Relaxed point defects in NaZr4S8 (R-3m)

Each is one defect in a periodic cell, named by the atoms that it adds and removes. Nearby atoms may have rearranged, and its site needn't be the most stable one. Unless it was free, the lattice is the bulk crystal's, which may come from another functional.

One S vacancy (Na4S31Zr16), relaxed in r2SCAN:
51
Lattice="-7.335 -4.2349 6.8263 0 8.4698 6.8263 -7.335 4.2349 -6.8263" pbc="T T T"
S -9.112 3.209 -4.875
S -5.558 3.209 -4.875
S -7.335 6.287 -4.875
S -7.335 2.143 1.838
S -10.837 2.213 1.76
S -3.833 2.213 1.76
S -9.146 5.281 1.838
S -5.524 5.281 1.838
S -7.335 8.279 1.76
S -9.165 -1.066 1.903
S -5.505 -1.066 1.903
S -12.841 5.3 1.903
S -1.829 5.3 1.903
S -11.011 8.47 1.903
S -3.659 8.47 1.903
Zr -12.53 1.235 3.115
Zr -2.14 1.235 3.115
Zr -7.335 10.234 3.115
Zr -9.071 1.088 3.382
Zr -5.599 1.088 3.382
Zr -7.335 4.235 3.37
Zr -10.929 4.305 3.382
Zr -3.741 4.305 3.382
Zr -9.193 7.312 3.382
Zr -5.477 7.312 3.382
S -11.06 0.039 4.784
S -3.61 0.039 4.784
S -12.831 3.107 4.784
S -1.839 3.107 4.784
S -9.106 9.559 4.784
S -5.564 9.559 4.784
S -7.335 -0.016 4.882
S -9.154 3.185 4.869
S -5.516 3.185 4.869
S -7.335 6.335 4.869
S -11.016 6.36 4.882
S -3.654 6.36 4.882
Na -10.985 2.128 6.774
Na -3.685 2.128 6.774
Na -7.335 8.449 6.774
S -7.335 4.235 8.771
Zr -7.335 0.003 10.195
Zr -9.175 3.173 10.215
Zr -5.495 3.173 10.215
Zr -11 6.351 10.195
Zr -7.335 6.359 10.215
Zr -3.67 6.351 10.195
S -7.335 2.084 11.69
S -9.198 5.31 11.69
S -5.472 5.31 11.69
Na -7.335 4.235 13.586
